Relaxed structures from a DFT study of an adlayer of SiH on Ru(10-15)

They can include metastable forms and reference structures, such as a clean host or a free molecule. Learned potentials proposed many of the starting structures, and made any amorphous part.

A slab (H20Ru80Si20), relaxed in rev-vdW-DF2 with the first 40 atoms held:
120
Lattice="12.5651 0 0 -1.1695 10.7792 0 0 0 25" pbc="T T F"
Ru 6.883 0.747 6
Ru 6.591 3.442 6
Ru 6.299 6.136 6
Ru 6.006 8.831 6
Ru 0.308 0.034 6.134
Ru 0.016 2.728 6.134
Ru -0.276 5.423 6.134
Ru -0.569 8.118 6.134
Ru 4.544 1.856 6.803
Ru 4.252 4.551 6.803
Ru 3.96 7.246 6.803
Ru 3.667 9.941 6.803
Ru 10.535 1.143 6.937
Ru 10.242 3.838 6.937
Ru 9.95 6.533 6.937
Ru 9.657 9.227 6.937
Ru 2.498 0.271 7.607
Ru 2.205 2.966 7.607
Ru 1.913 5.661 7.607
Ru 1.621 8.355 7.607
Ru 8.196 2.252 7.741
Ru 7.903 4.947 7.741
Ru 7.611 7.642 7.741
Ru 7.318 10.337 7.741
Ru 0.159 1.381 8.411
Ru -0.134 4.075 8.411
Ru -0.426 6.77 8.411
Ru -0.718 9.465 8.411
Ru 6.149 0.667 8.544
Ru 5.857 3.362 8.544
Ru 5.564 6.057 8.544
Ru 5.272 8.752 8.544
Ru 10.385 2.49 9.214
Ru 10.092 5.185 9.214
Ru 9.8 7.88 9.214
Ru 9.508 10.574 9.214
Ru 3.81 1.777 9.348
Ru 3.518 4.471 9.348
Ru 3.225 7.166 9.348
Ru 2.933 9.861 9.348
Ru 8.296 0.9 9.99
Ru 8.003 3.595 9.99
Ru 7.711 6.289 9.99
Ru 7.419 8.984 9.99
Ru 1.759 0.191 10.144
Ru 1.466 2.886 10.144
Ru 1.174 5.581 10.144
Ru 0.882 8.276 10.144
Ru 11.977 1.299 10.907
Ru 6.006 2.015 10.862
Ru 11.684 3.994 10.907
Ru 5.714 4.71 10.863
Ru 11.392 6.689 10.907
Ru 5.421 7.404 10.862
Ru 11.099 9.384 10.907
Ru 5.129 10.099 10.863
Ru 3.951 0.428 11.529
Ru 3.658 3.124 11.529
Ru 3.366 5.818 11.529
Ru 3.073 8.513 11.529
Ru 9.583 2.402 11.674
Ru 9.29 5.098 11.673
Ru 8.998 7.792 11.673
Ru 8.706 10.487 11.673
Ru 1.639 1.54 12.508
Ru 1.347 4.236 12.508
Ru 1.054 6.93 12.508
Ru 0.762 9.625 12.508
Ru 7.631 0.828 12.768
Ru 7.339 3.522 12.766
Ru 7.047 6.218 12.768
Ru 6.754 8.911 12.766
Ru 11.76 2.638 13.18
Ru 11.468 5.333 13.18
Ru 11.175 8.028 13.18
Ru 10.883 10.723 13.18
Ru 5.091 1.916 13.516
Ru 4.8 4.611 13.519
Ru 4.507 7.305 13.517
Ru 4.216 10 13.521
Si 9.986 1.083 13.774
Si 9.693 3.778 13.773
Si 9.401 6.472 13.774
Si 9.108 9.168 13.773
Si 3.22 0.348 13.959
Si 2.927 3.044 13.957
Si 2.635 5.738 13.959
Si 2.342 8.434 13.957
Si 0.516 1.419 14.665
Si 0.223 4.113 14.665
Si -0.069 6.808 14.665
Si -0.361 9.502 14.665
Si 7.29 2.155 14.795
Si 6.998 4.848 14.791
Si 6.705 7.544 14.795
Si 6.413 10.238 14.79
H 9.773 1.057 15.258
H 9.479 3.756 15.256
H 9.188 6.447 15.258
H 8.894 9.146 15.256
H 2.875 0.312 15.435
H 2.576 3.006 15.432
H 2.29 5.702 15.435
H 1.992 8.395 15.432
Si 5.511 0.6 15.467
Si 5.217 3.291 15.466
Si 4.927 5.988 15.466
Si 4.632 8.68 15.466
H 8.218 2.255 15.968
H 7.922 4.948 15.968
H 7.633 7.644 15.968
H 7.335 10.338 15.968
H 0.877 1.457 16.116
H 0.585 4.152 16.116
H 0.292 6.846 16.116
H 0 9.542 16.116
H 4.781 0.519 16.773
H 4.486 3.211 16.771
H 4.196 5.907 16.772
H 3.901 8.6 16.772

A slab (H20Ru80Si20), relaxed in rev-vdW-DF2 with the first 40 atoms held:
120
Lattice="12.5651 0 0 -1.1695 10.7792 0 0 0 25" pbc="T T F"
Ru 6.883 0.747 6
Ru 6.591 3.442 6
Ru 6.299 6.136 6
Ru 6.006 8.831 6
Ru 0.308 0.034 6.134
Ru 0.016 2.728 6.134
Ru -0.276 5.423 6.134
Ru -0.569 8.118 6.134
Ru 4.544 1.856 6.803
Ru 4.252 4.551 6.803
Ru 3.96 7.246 6.803
Ru 3.667 9.941 6.803
Ru 10.535 1.143 6.937
Ru 10.242 3.838 6.937
Ru 9.95 6.533 6.937
Ru 9.657 9.227 6.937
Ru 2.498 0.271 7.607
Ru 2.205 2.966 7.607
Ru 1.913 5.661 7.607
Ru 1.621 8.355 7.607
Ru 8.196 2.252 7.741
Ru 7.903 4.947 7.741
Ru 7.611 7.642 7.741
Ru 7.318 10.337 7.741
Ru 0.159 1.381 8.411
Ru -0.134 4.075 8.411
Ru -0.426 6.77 8.411
Ru -0.718 9.465 8.411
Ru 6.149 0.667 8.544
Ru 5.857 3.362 8.544
Ru 5.564 6.057 8.544
Ru 5.272 8.752 8.544
Ru 10.385 2.49 9.214
Ru 10.092 5.185 9.214
Ru 9.8 7.88 9.214
Ru 9.508 10.574 9.214
Ru 3.81 1.777 9.348
Ru 3.518 4.471 9.348
Ru 3.225 7.166 9.348
Ru 2.933 9.861 9.348
Ru 8.306 0.904 9.983
Ru 8.014 3.592 9.983
Ru 7.718 6.287 9.988
Ru 7.426 8.989 9.988
Ru 1.191 5.582 10.144
Ru 0.899 8.277 10.144
Ru 1.766 0.191 10.158
Ru 1.474 2.888 10.158
Ru 5.405 7.403 10.849
Ru 11.978 1.301 10.92
Ru 5.999 2.014 10.853
Ru 11.68 3.992 10.915
Ru 5.706 4.71 10.858
Ru 11.384 6.689 10.906
Ru 11.095 9.383 10.912
Ru 5.123 10.097 10.858
Ru 3.963 0.421 11.549
Ru 3.668 3.133 11.549
Ru 3.434 5.823 11.536
Ru 3.143 8.523 11.536
Ru 9.594 2.404 11.673
Ru 9.289 5.096 11.669
Ru 8.997 7.792 11.664
Ru 8.712 10.488 11.672
Ru 1.635 1.54 12.525
Ru 1.311 4.203 12.489
Ru 1.001 6.926 12.451
Ru 0.723 9.647 12.488
Ru 7.64 0.862 12.737
Ru 7.354 3.49 12.738
Ru 7.06 6.203 12.719
Ru 6.767 8.93 12.721
Ru 11.738 2.642 13.228
Ru 11.454 5.345 13.192
Ru 11.161 8.02 13.193
Ru 10.875 10.709 13.206
Ru 5.075 1.914 13.478
Ru 4.816 4.611 13.71
Si 2.625 5.695 13.735
Si 2.326 8.474 13.734
Ru 4.235 10.003 13.709
Si 9.98 1.066 13.793
Si 9.681 3.794 13.793
Si 9.369 6.48 13.79
Si 9.082 9.153 13.793
Ru 4.4 7.293 13.871
Si 3.221 0.356 13.973
Si 2.929 3.037 13.975
Si 6.613 7.533 14.58
Si 0.517 1.414 14.681
Si 0.224 4.141 14.685
Si 7.003 4.779 14.651
Si -0.011 6.816 14.653
Si -0.354 9.479 14.684
Si 6.406 10.31 14.652
Si 7.321 2.158 14.856
H 9.76 0.939 15.273
H 9.447 3.873 15.274
H 9.13 6.477 15.276
H 8.844 9.098 15.278
H 2.851 0.336 15.442
H 2.561 2.974 15.443
Si 5.534 0.676 15.522
Si 5.257 3.22 15.523
Si 4.313 5.846 15.739
Si 4.006 8.689 15.738
H 8.365 2.272 15.929
H 7.592 5.118 15.984
H 7.133 7.589 15.984
H 7.052 10.103 15.985
H 0.882 1.451 16.132
H 0.647 4.208 16.12
H 0.503 6.873 16.063
H 0.072 9.504 16.119
H 3.026 5.551 16.473
H 2.686 8.703 16.472
H 4.867 0.627 16.865
H 4.595 3.123 16.865
H 5.313 5.923 16.865
H 4.998 8.827 16.864

A slab (H20Ru80Si20), relaxed in rev-vdW-DF2 with the first 40 atoms held:
120
Lattice="12.5651 0 0 -1.1695 10.7792 0 0 0 25" pbc="T T F"
Ru 6.883 0.747 6
Ru 6.591 3.442 6
Ru 6.299 6.136 6
Ru 6.006 8.831 6
Ru 0.308 0.034 6.134
Ru 0.016 2.728 6.134
Ru -0.276 5.423 6.134
Ru -0.569 8.118 6.134
Ru 4.544 1.856 6.803
Ru 4.252 4.551 6.803
Ru 3.96 7.246 6.803
Ru 3.667 9.941 6.803
Ru 10.535 1.143 6.937
Ru 10.242 3.838 6.937
Ru 9.95 6.533 6.937
Ru 9.657 9.227 6.937
Ru 2.498 0.271 7.607
Ru 2.205 2.966 7.607
Ru 1.913 5.661 7.607
Ru 1.621 8.355 7.607
Ru 8.196 2.252 7.741
Ru 7.903 4.947 7.741
Ru 7.611 7.642 7.741
Ru 7.318 10.337 7.741
Ru 0.159 1.381 8.411
Ru -0.134 4.075 8.411
Ru -0.426 6.77 8.411
Ru -0.718 9.465 8.411
Ru 6.149 0.667 8.544
Ru 5.857 3.362 8.544
Ru 5.564 6.057 8.544
Ru 5.272 8.752 8.544
Ru 10.385 2.49 9.214
Ru 10.092 5.185 9.214
Ru 9.8 7.88 9.214
Ru 9.508 10.574 9.214
Ru 3.81 1.777 9.348
Ru 3.518 4.471 9.348
Ru 3.225 7.166 9.348
Ru 2.933 9.861 9.348
Ru 8.297 0.9 9.998
Ru 8 3.597 9.988
Ru 7.714 6.289 9.992
Ru 7.415 8.981 9.988
Ru 1.757 0.183 10.131
Ru 1.462 2.894 10.132
Ru 1.174 5.582 10.144
Ru 0.882 8.275 10.143
Ru 11.969 1.299 10.928
Ru 6.01 2.013 10.868
Ru 11.684 3.989 10.915
Ru 5.711 4.711 10.86
Ru 11.399 6.689 10.917
Ru 5.419 7.402 10.866
Ru 11.097 9.39 10.914
Ru 5.13 10.102 10.867
Ru 3.942 0.433 11.522
Ru 3.651 3.117 11.525
Ru 3.365 5.822 11.531
Ru 3.073 8.51 11.531
Ru 9.593 2.422 11.661
Ru 9.297 5.101 11.682
Ru 9.002 7.789 11.683
Ru 8.721 10.47 11.66
Ru 1.597 1.535 12.384
Ru 1.357 4.218 12.518
Ru 1.065 6.931 12.519
Ru 0.765 9.646 12.514
Ru 6.734 8.919 12.747
Ru 7.629 0.822 12.839
Ru 7.319 3.529 12.756
Ru 7.044 6.205 12.753
Ru 11.797 2.619 13.227
Ru 11.493 5.332 13.198
Ru 11.204 8.035 13.193
Ru 10.91 10.75 13.231
Ru 5.1 1.911 13.527
Ru 4.763 4.596 13.498
Ru 4.179 10.011 13.49
Ru 4.516 7.307 13.563
Si 9.894 1.073 13.655
Si 9.71 3.789 13.748
Si 9.129 9.154 13.747
Si 9.424 6.477 13.772
Si 2.881 2.972 13.948
Si 3.161 0.405 13.951
Si 2.631 5.739 13.97
Si 2.341 8.437 13.965
Si 0.279 4.076 14.675
Si -0.061 6.81 14.689
Si 6.702 7.546 14.739
Si -0.315 9.552 14.674
Si 7.279 2.183 14.81
Si 6.994 4.846 14.802
Si 6.417 10.224 14.852
Si 11.831 1.286 15.118
H 9.474 3.706 15.225
H 8.88 9.151 15.225
H 10.035 1.097 15.294
H 9.178 6.465 15.25
H 2.785 0.386 15.42
H 2.517 2.91 15.42
H 2.279 5.688 15.446
H 1.991 8.414 15.441
Si 5.522 0.58 15.47
Si 5.194 3.3 15.459
Si 4.925 5.948 15.465
Si 4.621 8.726 15.464
H 7.961 4.941 15.948
H 8.223 2.237 15.976
H 7.566 7.634 15.961
H 7.414 10.382 15.966
H 0.627 4.077 16.13
H 0.307 6.852 16.14
H 0.024 9.621 16.129
H 11.932 1.294 16.612
H 4.764 0.524 16.763
H 4.48 3.204 16.772
H 4.221 5.887 16.787
H 3.922 8.624 16.785

A slab (H20Ru80Si20), relaxed in rev-vdW-DF2 with the first 40 atoms held:
120
Lattice="12.5651 0 0 -1.1695 10.7792 0 0 0 25" pbc="T T F"
Ru 6.883 0.747 6
Ru 6.591 3.442 6
Ru 6.299 6.136 6
Ru 6.006 8.831 6
Ru 0.308 0.034 6.134
Ru 0.016 2.728 6.134
Ru -0.276 5.423 6.134
Ru -0.569 8.118 6.134
Ru 4.544 1.856 6.803
Ru 4.252 4.551 6.803
Ru 3.96 7.246 6.803
Ru 3.667 9.941 6.803
Ru 10.535 1.143 6.937
Ru 10.242 3.838 6.937
Ru 9.95 6.533 6.937
Ru 9.657 9.227 6.937
Ru 2.498 0.271 7.607
Ru 2.205 2.966 7.607
Ru 1.913 5.661 7.607
Ru 1.621 8.355 7.607
Ru 8.196 2.252 7.741
Ru 7.903 4.947 7.741
Ru 7.611 7.642 7.741
Ru 7.318 10.337 7.741
Ru 0.159 1.381 8.411
Ru -0.134 4.075 8.411
Ru -0.426 6.77 8.411
Ru -0.718 9.465 8.411
Ru 6.149 0.667 8.544
Ru 5.857 3.362 8.544
Ru 5.564 6.057 8.544
Ru 5.272 8.752 8.544
Ru 10.385 2.49 9.214
Ru 10.092 5.185 9.214
Ru 9.8 7.88 9.214
Ru 9.508 10.574 9.214
Ru 3.81 1.777 9.348
Ru 3.518 4.471 9.348
Ru 3.225 7.166 9.348
Ru 2.933 9.861 9.348
Ru 8.301 0.898 9.985
Ru 8.014 3.596 9.983
Ru 7.716 6.294 9.985
Ru 7.423 8.984 9.986
Ru 1.777 0.192 10.156
Ru 1.487 2.888 10.169
Ru 1.192 5.582 10.156
Ru 0.901 8.279 10.17
Ru 5.998 2.009 10.836
Ru 5.704 4.714 10.836
Ru 5.399 7.411 10.838
Ru 5.108 10.088 10.838
Ru 11.973 1.297 10.911
Ru 11.68 3.993 10.912
Ru 11.394 6.691 10.915
Ru 11.104 9.384 10.914
Ru 3.99 0.435 11.553
Ru 3.682 3.126 11.579
Ru 3.405 5.82 11.553
Ru 3.088 8.514 11.578
Ru 9.591 2.397 11.659
Ru 9.295 5.105 11.656
Ru 9 7.798 11.67
Ru 8.703 10.481 11.665
Ru 1.603 1.552 12.517
Ru 1.313 4.215 12.518
Ru 1.036 6.934 12.534
Ru 0.745 9.618 12.535
Ru 7.639 0.821 12.699
Ru 7.353 3.524 12.676
Ru 7.053 6.225 12.698
Ru 6.745 8.911 12.717
Ru 11.721 2.628 13.209
Ru 11.427 5.332 13.192
Ru 11.146 8.029 13.206
Ru 10.841 10.715 13.191
Ru 5.121 1.934 13.538
Ru 4.832 4.598 13.537
Ru 4.375 7.277 13.649
Ru 4.08 9.998 13.648
Si 3.196 0.414 13.843
Si 9.937 1.059 13.799
Si 9.662 3.776 13.782
Si 2.624 5.669 13.843
Si 9.355 6.486 13.798
Si 9.047 9.158 13.806
Si 2.977 3.049 13.983
Si 2.304 8.429 14.037
Si 7.245 2.154 14.576
Si 6.953 4.839 14.575
Si 6.458 7.518 14.598
Si 6.165 10.209 14.599
Si 0.484 1.407 14.677
Si 0.187 4.114 14.676
Si -0.1 6.8 14.683
Si -0.391 9.508 14.684
H 9.697 0.963 15.279
H 9.426 3.755 15.261
H 9.097 6.519 15.278
H 8.785 9.13 15.288
H 2.969 0.31 15.548
H 2.606 3.011 15.457
H 2.378 5.724 15.548
H 1.845 8.38 15.488
H 8.057 2.254 15.822
H 7.767 4.917 15.822
Si 3.812 6.529 15.848
Si 3.373 10.611 15.847
H 7.002 7.546 16
H 6.703 10.298 16.001
H 0.907 1.441 16.114
Si 5.092 2.085 16.104
H 0.608 4.173 16.113
Si 4.837 4.45 16.104
H 0.249 6.81 16.14
H -0.048 9.57 16.141
H 3.336 7.378 17
H 3.089 9.68 16.999
H 6.246 2.001 17.077
H 5.947 4.782 17.076

A slab (H21Ru80Si21), relaxed in rev-vdW-DF2 with the first 40 atoms held:
122
Lattice="12.5651 0 0 -1.1695 10.7792 0 0 0 25" pbc="T T F"
Ru 6.883 0.747 6
Ru 6.591 3.442 6
Ru 6.299 6.136 6
Ru 6.006 8.831 6
Ru 0.308 0.034 6.134
Ru 0.016 2.728 6.134
Ru -0.276 5.423 6.134
Ru -0.569 8.118 6.134
Ru 4.544 1.856 6.803
Ru 4.252 4.551 6.803
Ru 3.96 7.246 6.803
Ru 3.667 9.941 6.803
Ru 10.535 1.143 6.937
Ru 10.242 3.838 6.937
Ru 9.95 6.533 6.937
Ru 9.657 9.227 6.937
Ru 2.498 0.271 7.607
Ru 2.205 2.966 7.607
Ru 1.913 5.661 7.607
Ru 1.621 8.355 7.607
Ru 8.196 2.252 7.741
Ru 7.903 4.947 7.741
Ru 7.611 7.642 7.741
Ru 7.318 10.337 7.741
Ru 0.159 1.381 8.411
Ru -0.134 4.075 8.411
Ru -0.426 6.77 8.411
Ru -0.718 9.465 8.411
Ru 6.149 0.667 8.544
Ru 5.857 3.362 8.544
Ru 5.564 6.057 8.544
Ru 5.272 8.752 8.544
Ru 10.385 2.49 9.214
Ru 10.092 5.185 9.214
Ru 9.8 7.88 9.214
Ru 9.508 10.574 9.214
Ru 3.81 1.777 9.348
Ru 3.518 4.471 9.348
Ru 3.225 7.166 9.348
Ru 2.933 9.861 9.348
Ru 8.298 0.9 9.979
Ru 7.995 3.601 9.98
Ru 7.715 6.29 9.992
Ru 7.413 8.976 9.979
Ru 1.752 0.18 10.136
Ru 1.458 2.895 10.137
Ru 1.169 5.579 10.145
Ru 0.878 8.275 10.143
Ru 6.007 2.017 10.86
Ru 11.679 3.961 10.941
Ru 5.713 4.714 10.853
Ru 11.392 6.69 10.915
Ru 5.412 7.4 10.853
Ru 11.088 9.414 10.943
Ru 5.132 10.094 10.864
Ru 11.954 1.298 10.993
Ru 3.946 0.424 11.517
Ru 3.656 3.127 11.519
Ru 3.356 5.81 11.532
Ru 3.063 8.518 11.531
Ru 9.607 2.454 11.626
Ru 8.74 10.441 11.627
Ru 9.295 5.096 11.675
Ru 9.004 7.795 11.673
Ru 1.665 1.542 12.444
Ru 1.319 4.224 12.518
Ru 1.039 6.928 12.503
Ru 0.735 9.63 12.518
Ru 7.583 0.824 12.78
Ru 7.342 3.52 12.767
Ru 7.056 6.226 12.764
Ru 6.756 8.898 12.758
Ru 11.471 5.337 13.193
Ru 11.177 8.024 13.195
Si 9.802 1.065 13.487
Ru 5.112 1.911 13.473
Ru 4.83 4.619 13.53
Ru 4.5 7.306 13.491
Ru 4.252 10 13.523
Ru 10.807 10.735 13.538
Ru 11.672 2.607 13.553
Si 9.632 3.825 13.802
Si 9.401 6.473 13.781
Si 9.063 9.117 13.796
Si 3.281 0.32 13.911
Si 2.976 3.08 13.902
Si 2.635 5.736 13.938
Si 2.342 8.436 13.939
Si 0.908 1.468 14.619
Si 0.261 4.191 14.741
Si -0.056 6.809 14.68
Si -0.302 9.433 14.738
Si 7.316 2.174 14.818
Si 6.981 4.856 14.771
Si 6.687 7.532 14.809
Si 6.432 10.208 14.779
H 9.372 3.968 15.272
H 9.177 6.444 15.264
H 8.829 8.957 15.268
H 2.936 0.288 15.386
H 2.633 3.039 15.38
H 2.312 5.72 15.419
H 2.03 8.384 15.422
Si 5.568 0.625 15.458
Si 11.169 1.188 15.534
Si 5.219 3.255 15.45
Si 4.896 6.006 15.462
Si 4.624 8.671 15.458
H 8.307 2.28 15.935
H 1.331 1.504 16.039
H 7.823 4.973 16.005
H 7.608 7.608 15.991
H 7.354 10.316 15.951
H 9.806 1.001 16.126
H 0.326 6.851 16.128
H 0.697 4.246 16.172
H 0.131 9.479 16.169
H 4.813 0.532 16.751
H 11.99 1.296 16.788
H 4.481 3.199 16.754
H 4.165 5.911 16.766
H 3.902 8.602 16.769

A slab (H24Ru80Si24), relaxed in rev-vdW-DF2 with the first 40 atoms held:
128
Lattice="12.5651 0 0 -1.1695 10.7792 0 0 0 25" pbc="T T F"
Ru 6.883 0.747 6
Ru 6.591 3.442 6
Ru 6.299 6.136 6
Ru 6.006 8.831 6
Ru 0.308 0.034 6.134
Ru 0.016 2.728 6.134
Ru -0.276 5.423 6.134
Ru -0.569 8.118 6.134
Ru 4.544 1.856 6.803
Ru 4.252 4.551 6.803
Ru 3.96 7.246 6.803
Ru 3.667 9.941 6.803
Ru 10.535 1.143 6.937
Ru 10.242 3.838 6.937
Ru 9.95 6.533 6.937
Ru 9.657 9.227 6.937
Ru 2.498 0.271 7.607
Ru 2.205 2.966 7.607
Ru 1.913 5.661 7.607
Ru 1.621 8.355 7.607
Ru 8.196 2.252 7.741
Ru 7.903 4.947 7.741
Ru 7.611 7.642 7.741
Ru 7.318 10.337 7.741
Ru 0.159 1.381 8.411
Ru -0.134 4.075 8.411
Ru -0.426 6.77 8.411
Ru -0.718 9.465 8.411
Ru 6.149 0.667 8.544
Ru 5.857 3.362 8.544
Ru 5.564 6.057 8.544
Ru 5.272 8.752 8.544
Ru 10.385 2.49 9.214
Ru 10.092 5.185 9.214
Ru 9.8 7.88 9.214
Ru 9.508 10.574 9.214
Ru 3.81 1.777 9.348
Ru 3.518 4.471 9.348
Ru 3.225 7.166 9.348
Ru 2.933 9.861 9.348
Ru 8.288 0.903 9.984
Ru 7.988 3.602 9.979
Ru 7.703 6.293 9.984
Ru 7.403 8.992 9.979
Ru 1.75 0.192 10.124
Ru 1.461 2.881 10.128
Ru 1.165 5.582 10.124
Ru 0.876 8.271 10.128
Ru 6.002 2.017 10.89
Ru 5.708 4.696 10.887
Ru 5.417 7.407 10.89
Ru 5.123 10.086 10.887
Ru 11.947 1.313 10.971
Ru 11.664 3.974 10.968
Ru 11.362 6.703 10.972
Ru 11.08 9.364 10.968
Ru 3.942 0.428 11.517
Ru 3.66 3.12 11.512
Ru 3.357 5.817 11.517
Ru 3.075 8.509 11.512
Ru 9.585 2.433 11.646
Ru 9 7.822 11.646
Ru 9.3 5.095 11.66
Ru 8.716 10.484 11.66
Ru 1.617 1.539 12.459
Ru 1.334 4.22 12.455
Ru 1.032 6.928 12.459
Ru 0.749 9.609 12.455
Ru 7.552 0.821 12.845
Ru 6.967 6.21 12.845
Ru 7.318 3.52 12.947
Ru 6.733 8.91 12.945
Ru 11.575 5.334 13.346
Ru 10.991 10.724 13.346
Si 9.936 1.109 13.536
Ru 11.792 2.644 13.533
Ru 4.775 4.601 13.544
Si 9.351 6.498 13.537
Ru 11.207 8.034 13.532
Ru 4.19 9.99 13.544
Ru 5.074 1.913 13.558
Si 9.714 3.82 13.634
Ru 4.489 7.302 13.558
Si 9.128 9.21 13.634
Si 3.212 0.355 13.868
Si 2.916 3.024 13.875
Si 2.627 5.744 13.868
Si 2.33 8.414 13.874
H 8.405 0.923 14.296
H 7.819 6.318 14.296
H 8.222 3.562 14.364
H 7.636 8.952 14.363
Si 0.51 4.154 14.728
Si -0.076 9.543 14.729
Si 0.682 1.412 14.815
Si 0.096 6.802 14.814
Si 7.032 2.126 14.997
Si 6.753 4.816 15.003
Si 6.447 7.517 14.998
Si 6.168 10.203 15.005
H 2.851 0.308 15.343
H 2.526 2.989 15.346
H 2.265 5.698 15.343
H 1.937 8.379 15.345
Si 5.318 0.561 15.527
Si 5.016 3.274 15.543
Si 4.733 5.95 15.527
Si 4.429 8.663 15.542
Si 10.748 1.776 15.648
Si 10.431 4.938 15.584
Si 10.164 7.167 15.648
Si 9.846 10.327 15.583
H 8.122 2.213 16.027
H 7.887 4.957 16
H 7.538 7.606 16.026
H 7.304 10.34 15.999
H 1.17 1.414 16.225
H 0.928 4.19 16.158
H 0.584 6.803 16.225
H 0.342 9.578 16.159
H 11.292 4.245 16.602
H 10.705 9.634 16.603
H 4.545 0.488 16.805
H 10.08 2.494 16.775
H 4.22 3.174 16.805
H 3.96 5.878 16.804
H 9.497 7.881 16.778
H 3.633 8.563 16.804

A slab (H24Ru80Si24), relaxed in rev-vdW-DF2 with the first 40 atoms held:
128
Lattice="12.5651 0 0 -1.1695 10.7792 0 0 0 25" pbc="T T F"
Ru 6.883 0.747 6
Ru 6.591 3.442 6
Ru 6.299 6.136 6
Ru 6.006 8.831 6
Ru 0.308 0.034 6.134
Ru 0.016 2.728 6.134
Ru -0.276 5.423 6.134
Ru -0.569 8.118 6.134
Ru 4.544 1.856 6.803
Ru 4.252 4.551 6.803
Ru 3.96 7.246 6.803
Ru 3.667 9.941 6.803
Ru 10.535 1.143 6.937
Ru 10.242 3.838 6.937
Ru 9.95 6.533 6.937
Ru 9.657 9.227 6.937
Ru 2.498 0.271 7.607
Ru 2.205 2.966 7.607
Ru 1.913 5.661 7.607
Ru 1.621 8.355 7.607
Ru 8.196 2.252 7.741
Ru 7.903 4.947 7.741
Ru 7.611 7.642 7.741
Ru 7.318 10.337 7.741
Ru 0.159 1.381 8.411
Ru -0.134 4.075 8.411
Ru -0.426 6.77 8.411
Ru -0.718 9.465 8.411
Ru 6.149 0.667 8.544
Ru 5.857 3.362 8.544
Ru 5.564 6.057 8.544
Ru 5.272 8.752 8.544
Ru 10.385 2.49 9.214
Ru 10.092 5.185 9.214
Ru 9.8 7.88 9.214
Ru 9.508 10.574 9.214
Ru 3.81 1.777 9.348
Ru 3.518 4.471 9.348
Ru 3.225 7.166 9.348
Ru 2.933 9.861 9.348
Ru 8.287 0.903 9.983
Ru 7.989 3.603 9.983
Ru 7.706 6.292 9.987
Ru 7.404 8.994 9.977
Ru 1.755 0.196 10.111
Ru 1.463 2.882 10.114
Ru 1.164 5.584 10.117
Ru 0.876 8.26 10.103
Ru 5.995 2.01 10.899
Ru 5.716 4.697 10.892
Ru 5.424 7.402 10.886
Ru 5.118 10.093 10.896
Ru 11.955 1.316 10.975
Ru 11.652 3.98 10.964
Ru 11.353 6.695 10.968
Ru 11.061 9.368 10.966
Ru 3.94 0.429 11.541
Ru 3.673 3.12 11.518
Ru 3.36 5.814 11.513
Ru 3.074 8.511 11.51
Ru 9.007 7.833 11.648
Ru 9.588 2.426 11.652
Ru 9.309 5.093 11.669
Ru 8.699 10.491 11.663
Ru 0.704 9.578 12.347
Ru 1.632 1.549 12.415
Ru 1.309 4.23 12.428
Ru 1.024 6.933 12.452
Ru 7.559 0.819 12.892
Ru 6.991 6.213 12.856
Ru 6.728 8.902 12.923
Ru 7.328 3.522 12.966
Ru 11.589 5.338 13.37
Ru 11.054 10.733 13.353
Si 9.978 1.103 13.542
Ru 4.802 4.602 13.525
Si 9.427 6.532 13.528
Ru 4.499 7.294 13.54
Ru 11.851 2.62 13.583
Si 9.748 3.802 13.635
Ru 11.276 8.084 13.574
Si 9.169 9.232 13.625
Ru 4.172 9.988 13.559
Ru 4.961 1.889 13.783
Si 2.882 3.135 13.841
Si 2.623 5.756 13.846
Si 2.34 8.387 13.848
Si 3.119 0.227 13.866
H 8.465 0.982 14.309
H 7.911 6.372 14.266
H 7.689 8.912 14.319
H 8.254 3.491 14.369
Si 0.903 1.38 14.777
Si 0.508 4.158 14.766
Si 0.077 9.646 14.776
Si 0.081 6.807 14.87
H 3.863 1.625 14.973
Si 7.018 2.111 14.985
Si 6.821 4.868 14.986
Si 6.473 7.509 15.001
Si 6.217 10.165 14.971
H 2.451 3.09 15.309
H 2.288 5.687 15.326
H 1.916 8.398 15.314
Si 4.75 5.96 15.512
Si 4.448 8.63 15.534
Si 5.096 3.408 15.629
Si 10.423 4.945 15.591
Si 9.912 10.349 15.574
Si 5.38 0.425 15.651
Si 10.787 1.794 15.66
Si 10.208 7.185 15.677
H 7.951 5.01 15.987
H 7.58 7.623 16.01
H 7.34 10.289 15.981
H 8.04 2.18 16.08
H 1.195 1.444 16.248
H 0.925 4.237 16.196
H 0.663 6.812 16.245
H 0.298 9.552 16.258
H 11.276 4.238 16.61
H 10.663 9.616 16.643
H 10.015 2.484 16.74
H 4.458 0.404 16.833
H 4.222 3.225 16.832
H 3.983 5.906 16.796
H 9.505 7.869 16.805
H 3.65 8.509 16.794
